Relaxed surfaces of Co7Al2Fe2B8 (Immm)

Miller indices refer to the conventional cell with roughly a = 3.0 Å, b = 37.9 Å, c = 2.9 Å. A slab's termination, or an adsorbate's site, needn't be the most stable one. Unless it was free, the lattice is the bulk crystal's, which may come from another functional.

A (010) slab (4 Al, 16 B, 14 Co and 4 Fe atoms), relaxed in r2SCAN with the first 20 atoms held:
38
Lattice="2.9701 0 0 0 5.7041 0 0 0 31.4967" pbc="T T F"
Fe 1.485 1.425 11.45
Fe 1.485 4.277 11.45
B 0 0 12.084
B 0 2.852 12.084
B 1.485 2.85 13.089
B 1.485 5.702 13.089
Co 0 1.428 13.556
Co 0 4.28 13.556
Co 1.485 2.851 15.152
Co 1.485 5.703 15.152
B 0 1.427 15.626
B 0 4.279 15.626
B 1.485 1.426 16.672
B 1.485 4.278 16.672
Co 0 2.851 17.144
Co 0 5.703 17.144
Co 1.485 1.426 18.733
Co 1.485 4.278 18.733
B 0 0 19.205
B 0 2.852 19.205
Al 0 0 7.096
Al 0 2.852 7.096
Co 1.485 1.426 8.376
Co 1.485 4.278 8.376
Al 0 0 9.8
Al 0 2.852 9.8
B 1.485 0 20.258
B 1.485 2.852 20.258
Co 0 1.427 20.719
Co 0 4.279 20.719
Co 1.485 0.002 22.304
Co 1.485 2.854 22.304
B 0 1.432 22.825
B 0 4.284 22.825
B 1.485 1.431 23.883
B 1.485 4.283 23.883
Fe 0 0.007 24.391
Fe 0 2.859 24.391

A (0 15 1) slab (12 Al, 48 B, 42 Co and 12 Fe atoms), relaxed in r2SCAN:
114
Lattice="2.9701 0 0 -1.485 28.6149 0 0 0 24.8843" pbc="T T F"
B 0 2.052 7.248
B 0 7.733 7.308
B 1.485 1.328 7.524
Co 0 5.668 7.497
B 0 13.361 7.481
Fe 1.485 28.56 7.536
B 1.485 7.008 7.614
B 0 18.919 7.611
Al 0 26.431 7.648
Co 1.485 3.37 7.674
Co 0 11.291 7.662
Al 0 22.473 7.707
Co 1.485 9.047 7.828
B 1.485 12.618 7.8
Co 0 16.867 7.816
Co 1.485 24.424 7.779
B 1.485 18.212 7.943
Co 1.485 14.646 8
Fe 1.485 20.32 8.088
B 0 4.151 8.946
B 0 9.768 9.108
B 0 15.364 9.281
Fe 0 2.033 9.352
Co 0 7.72 9.378
Co 1.485 5.495 9.507
B 0 20.944 9.47
Al 0 28.506 9.528
Co 0 13.313 9.559
B 1.485 3.464 9.722
Co 1.485 11.107 9.672
Co 0 18.908 9.689
Al 0 24.58 9.681
Co 1.485 26.551 9.661
Co 1.485 16.702 9.841
B 1.485 9.024 9.902
Fe 1.485 22.407 9.979
B 1.485 14.622 10.081
B 1.485 20.238 10.242
B 0 6.285 10.836
B 0 11.87 11.02
Fe 0 4.134 11.128
Co 0 9.778 11.193
B 0 17.47 11.17
Al 1.485 1.982 11.447
Co 0 15.371 11.367
B 0 23.025 11.387
Co 0 0.022 11.498
Co 1.485 7.651 11.456
Co 0 20.961 11.532
B 1.485 5.608 11.575
Co 1.485 13.232 11.636
Al 0 26.667 11.589
B 1.485 11.158 11.784
Co 1.485 18.833 11.783
B 1.485 16.757 11.948
Fe 1.485 24.509 11.875
B 1.485 22.355 12.135
B 0 8.391 12.752
B 0 13.989 12.94
Fe 0 6.237 13.013
Co 0 11.913 13.105
B 0 19.588 13.104
Al 1.485 4.079 13.298
Co 0 17.514 13.252
B 0 25.138 13.312
Al 1.485 0.149 13.441
Co 0 2.11 13.39
Co 1.485 9.785 13.355
Co 0 23.095 13.431
B 1.485 7.721 13.501
Co 1.485 15.376 13.52
B 1.485 13.277 13.718
Co 1.485 20.968 13.695
Fe 1.485 26.612 13.76
B 1.485 18.876 13.867
B 1.485 24.462 14.052
B 0 10.508 14.646
B 0 16.124 14.806
Fe 0 8.34 14.908
Co 0 14.044 15.046
B 0 21.722 14.986
Co 0 4.195 15.227
Al 1.485 6.166 15.207
Co 1.485 11.838 15.199
Co 0 19.639 15.216
B 0 27.282 15.166
Co 1.485 17.433 15.329
Al 1.485 2.241 15.36
B 1.485 9.803 15.418
Co 0 25.251 15.381
Fe 0 0.099 15.536
Co 1.485 23.026 15.509
B 1.485 15.383 15.607
B 1.485 20.979 15.78
B 1.485 26.596 15.941
Fe 0 10.427 16.8
B 0 12.535 16.944
Co 0 16.101 16.888
Co 0 6.322 17.108
Co 1.485 13.879 17.071
B 0 18.128 17.087
Co 0 21.699 17.059
Al 1.485 4.316 17.24
Al 1.485 8.273 17.18
Co 1.485 19.455 17.226
Co 0 27.376 17.214
B 1.485 11.828 17.277
B 0 23.738 17.273
B 1.485 0.803 17.364
Fe 0 2.186 17.352
B 1.485 17.385 17.407
Co 1.485 25.078 17.39
B 0 0.08 17.64
B 1.485 23.013 17.58
